Relaxed surfaces of ThFe2Al10 (Cmcm)

Miller indices refer to the conventional cell with roughly a = 8.9 Å, b = 10.2 Å, c = 9.0 Å. A slab's termination, or an adsorbate's site, needn't be the most stable one. Unless it was free, the lattice is the bulk crystal's, which may come from another functional.

A (001) slab (40 Al, 8 Fe and 4 Th atoms), relaxed in r2SCAN with the first 26 atoms held:
52
Lattice="6.7752 0 0 -0.9156 6.713 0 0 0 32.2351" pbc="T T F"
Al 5.529 1.088 12.302
Al 1.985 4.181 12.741
Fe 3.388 0 13.196
Al 1.337 1.532 13.196
Fe -0.458 3.357 13.196
Al 4.522 5.181 13.196
Al 3.875 2.532 13.651
Al 0.33 5.625 14.09
Th 5.814 0.839 15.442
Al 2.636 0.89 15.442
Al 1.067 3.227 15.442
Al 5.334 3.981 15.442
Al 2.807 5.22 15.442
Al 0.33 5.625 16.793
Al 3.875 2.532 17.233
Fe 3.388 0 17.688
Al 1.337 1.532 17.688
Fe -0.458 3.357 17.688
Al 4.522 5.181 17.688
Al 1.985 4.181 18.142
Al 5.529 1.088 18.582
Al 3.053 1.493 19.933
Al 0.525 2.732 19.933
Al 4.793 3.486 19.933
Al 3.224 5.823 19.933
Th 0.046 5.874 19.933
Al 0.267 5.681 7.846
Al 3.929 2.485 8.409
Al 1.395 1.59 8.537
Al 4.472 5.116 8.537
Fe -0.449 3.438 8.785
Fe 2.393 6.693 8.785
Al 1.964 4.199 9.046
Al 5.657 0.976 9.389
Al 3.046 1.491 10.949
Al 0.543 2.708 10.937
Al 4.794 3.493 10.949
Al 3.25 5.809 10.937
Th 0.027 5.891 10.991
Al 5.502 1.111 21.291
Al 1.962 4.202 21.749
Fe 3.374 0.007 22.14
Fe 6.309 3.369 22.14
Al 1.328 1.51 22.198
Al 4.542 5.193 22.198
Al 3.851 2.553 22.709
Al 0.309 5.644 23.185
Al 1.066 3.238 24.339
Al 2.795 5.219 24.339
Th 5.804 0.848 24.395
Al 2.593 0.914 24.556
Al 5.304 4.021 24.556

A (100) slab (60 Al, 12 Fe and 6 Th atoms), relaxed in r2SCAN with the first 26 atoms held:
78
Lattice="8.9832 0 0 0 10.2084 0 0 0 27.6632" pbc="T T F"
Al 4.946 1.254 12.265
Al 8.528 1.254 12.265
Al 0.894 3.45 12.265
Al 3.597 3.45 12.265
Th 6.737 3.828 12.265
Th 2.246 6.38 12.265
Al 5.386 6.758 12.265
Al 8.089 6.758 12.265
Al 0.455 8.954 12.265
Al 4.037 8.954 12.265
Al 2.246 1.318 13.588
Al 6.737 8.89 13.588
Al 6.737 1.401 14.317
Al 0 5.104 14.299
Al 4.492 5.104 14.299
Al 2.246 8.808 14.317
Fe 0 2.552 14.493
Fe 4.492 2.552 14.493
Fe 0 7.656 14.493
Fe 4.492 7.656 14.493
Al 0 0 14.687
Al 4.492 0 14.687
Al 2.246 3.704 14.669
Al 6.737 6.505 14.669
Al 6.737 3.786 15.398
Al 2.246 6.422 15.398
Al 5.389 1.75 7.745
Al 8.086 1.75 7.745
Al 0.898 8.458 7.745
Al 3.595 8.458 7.745
Al 0.622 3.928 7.754
Al 3.87 3.928 7.754
Al 5.114 6.28 7.754
Al 8.362 6.28 7.754
Th 2.246 1.227 7.88
Th 6.738 8.981 7.88
Al 6.738 3.823 9.01
Al 2.246 6.386 9.01
Al 0 0 9.787
Al 4.492 0 9.787
Al 2.246 3.7 9.879
Al 6.738 6.508 9.879
Fe 0.009 2.551 10.081
Fe 4.483 2.551 10.081
Fe 4.501 7.657 10.081
Fe 8.974 7.657 10.081
Al 6.738 1.433 10.158
Al 0 5.104 10.199
Al 4.492 5.104 10.199
Al 2.246 8.775 10.158
Al 2.246 1.297 10.955
Al 6.738 8.911 10.955
Th 2.246 1.267 16.66
Al 5.385 1.63 16.748
Al 8.09 1.63 16.748
Al 0.459 3.855 16.716
Al 4.033 3.855 16.716
Al 4.95 6.353 16.716
Al 8.524 6.353 16.716
Al 0.894 8.578 16.748
Al 3.598 8.578 16.748
Th 6.737 8.941 16.66
Al 6.737 3.767 18.204
Al 2.246 6.442 18.204
Al 2.246 3.72 18.843
Al 6.737 6.488 18.843
Fe 0.084 2.52 18.851
Fe 4.407 2.52 18.851
Fe 4.576 7.688 18.851
Fe 8.899 7.688 18.851
Al 0 0 19.002
Al 4.492 0 19.002
Al 6.737 1.404 19.242
Al 0 5.104 19.153
Al 4.491 5.104 19.153
Al 2.246 8.804 19.242
Al 2.246 1.346 19.788
Al 6.737 8.863 19.788

A (010) slab (60 Al, 12 Fe and 6 Th atoms, net moment 1.7 μB), relaxed in r2SCAN:
78
Lattice="8.9106 0 0 0 8.9832 0 0 0 30.9326" pbc="T T F"
Al 2.051 0.148 7.891
Al 6.859 4.343 7.891
Al 4.43 4.819 8.957
Al 4.48 8.656 8.957
Th 0 2.246 9.075
Al 5.783 2.21 9.065
Al 3.127 2.282 9.065
Al 2.438 6.725 9.099
Al 6.473 6.75 9.099
Al 0.01 5.392 9.224
Al 8.901 8.083 9.224
Fe 6.689 0.005 10.34
Fe 2.221 4.487 10.34
Fe 6.631 4.551 10.513
Fe 2.28 8.924 10.513
Al 4.463 0.904 11.25
Al 4.448 3.588 11.25
Al 2.022 2.234 11.501
Al 6.888 2.258 11.501
Al 1.327 6.735 11.526
Al 7.583 6.74 11.526
Al 0.011 0.323 11.581
Al 8.9 4.168 11.581
Th 4.455 6.737 11.614
Al 2.402 4.494 12.913
Al 6.502 4.502 12.949
Al 2.408 8.973 12.949
Al 6.508 8.981 12.913
Th 4.455 2.246 14.169
Al 7.591 2.233 14.235
Al 1.32 2.258 14.235
Al 0.01 4.943 14.166
Al 8.901 8.532 14.166
Al 2.044 6.729 14.318
Al 6.867 6.746 14.318
Al 4.448 5.388 14.565
Al 4.463 8.087 14.565
Fe 2.228 0 15.466
Fe 6.683 0 15.466
Fe 2.228 4.492 15.466
Fe 6.683 4.492 15.466
Al 8.903 0.896 16.368
Al 0.007 3.595 16.368
Al 6.499 2.237 16.615
Al 2.412 2.255 16.615
Al 3.135 6.725 16.698
Al 5.775 6.75 16.698
Al 4.465 0.452 16.766
Al 4.446 4.04 16.766
Th 0 6.737 16.764
Al 2.047 0.011 17.984
Al 6.858 0.003 18.02
Al 2.053 4.489 18.02
Al 6.864 4.481 17.984
Th 0 2.246 19.319
Al 3.128 2.248 19.407
Al 5.783 2.244 19.407
Al 4.466 4.815 19.351
Al 2.433 6.749 19.431
Al 6.478 6.725 19.431
Al 4.445 8.66 19.351
Al 0.007 5.395 19.683
Al 8.903 8.079 19.683
Fe 2.176 0.06 20.42
Fe 6.735 4.432 20.42
Fe 2.234 4.496 20.593
Fe 6.677 8.979 20.593
Al 4.465 0.901 21.709
Al 4.446 3.591 21.709
Al 6.893 2.233 21.834
Al 2.017 2.258 21.834
Al 1.328 6.701 21.868
Th 4.455 6.737 21.858
Al 7.583 6.773 21.868
Al 8.886 0.327 21.976
Al 0.025 4.165 21.976
Al 6.506 4.64 23.042
Al 2.404 8.835 23.042

A (021) slab (60 Al, 12 Fe and 6 Th atoms), relaxed in r2SCAN with the first 29 atoms held:
78
Lattice="8.9106 0 0 -4.4553 10.332 0 0 0 28.841" pbc="T T F"
Al 0 1.595 12.155
Al 0 6.202 12.248
Al 4.455 1.015 12.285
Al 4.455 6.387 12.812
Al 2.404 2.644 13.043
Al 6.507 2.644 13.043
Al 2.034 0 13.151
Al 6.877 0 13.151
Fe -2.228 5.166 13.151
Fe 2.228 5.166 13.151
Al -2.052 7.688 13.26
Al 2.052 7.688 13.26
Al 0 3.945 13.491
Al 0 9.317 14.018
Al 4.455 4.13 14.055
Al 4.455 8.737 14.148
Al 3.133 6.509 15.334
Al 5.778 6.509 15.334
Th 0 1.322 15.37
Al 3.133 1.301 15.407
Al 5.778 1.301 15.407
Al 2.034 3.905 15.37
Al 6.877 3.905 15.37
Th 0 6.488 15.37
Fe -2.228 9.071 15.37
Fe 2.228 9.071 15.37
Al 0 9.405 16.593
Al 4.455 3.681 16.686
Al 4.455 8.826 16.723
Al 4.455 8.775 7.885
Al 0 3.87 8.42
Al 0 8.881 8.428
Al 2.275 5.172 8.526
Al 6.636 5.172 8.526
Al -2.373 10.194 8.711
Al 2.373 10.194 8.711
Al 2.405 2.535 8.76
Al 6.505 2.534 8.76
Fe -2.27 7.713 8.82
Fe 2.27 7.713 8.82
Al 4.455 6.498 9.002
Al 0 6.506 9.445
Al 0 1.467 9.533
Al 4.455 0.934 9.635
Th 4.456 3.839 10.881
Al -2.42 6.409 10.944
Al 2.421 6.409 10.944
Al -1.324 9.059 10.891
Al 1.324 9.059 10.891
Fe 2.224 1.238 10.968
Fe 6.686 1.238 10.968
Al -1.33 3.844 10.97
Al 1.33 3.844 10.97
Th 4.455 9.043 10.994
Al 0 3.838 17.293
Al 2.073 0.13 17.508
Al 6.837 0.13 17.508
Fe 2.216 2.625 17.527
Fe 6.694 2.625 17.528
Al -2.017 7.829 17.571
Al 2.017 7.83 17.571
Al 2.339 5.127 17.709
Al 6.572 5.127 17.709
Al 4.455 1.441 17.973
Al 4.455 6.718 18.286
Al 0 1.572 18.614
Al 0 6.146 18.863
Fe -2.313 6.574 19.745
Fe 2.313 6.574 19.745
Th 0 9.156 19.712
Th 4.455 4.015 19.811
Al -3.122 9.114 19.837
Al 3.122 9.114 19.837
Al 2.44 1.42 19.897
Al 6.47 1.42 19.897
Al -1.334 3.887 19.854
Al 1.334 3.887 19.854
Al 4.455 7.043 20.94
